Relaxed structures: V2AgO6

Films of V2AgO6 were cut with (100) or (110) faces. Each has the bulk's composition, and bare surfaces. Indices refer to the conventional cell of the ordered crystal (P-1). The in-plane lattice was held at the bulk's, and all atoms relaxed.

The (110) surface of V2AgO6 (P-1), 9.9 Å film, spin-polarized, relaxed in PBEsol:
27
Lattice="6.9159 -0.0007 0 -0.8066 5.2961 0 0 0 22.2805" pbc="T T F"
O 2.603 0.935 6.637
O 6.01 5.138 6.582
O 0.2 2.541 7.142
V 0.917 1.028 7.161
Ag 5.272 3.413 7.472
O 3.44 4.357 7.768
V 3.448 0.442 8.2
O 4.543 1.673 8.412
O 1.471 0.596 8.77
O 2.425 5.251 10.11
O -0.56 4.17 10.34
V 1.363 0.068 10.629
O 0.689 1.497 11.136
Ag 5.746 2.341 11.14
O 3.886 3.185 11.145
V 3.213 4.614 11.652
O 5.135 0.512 11.94
O 1.344 4.727 12.171
O 3.105 4.086 13.51
O 0.033 3.009 13.869
V 1.128 4.24 14.08
O 1.136 0.325 14.513
Ag 6.22 1.268 14.809
O 4.376 2.141 15.138
V 3.658 3.655 15.119
O 1.973 3.747 15.643
O 4.674 4.84 15.698
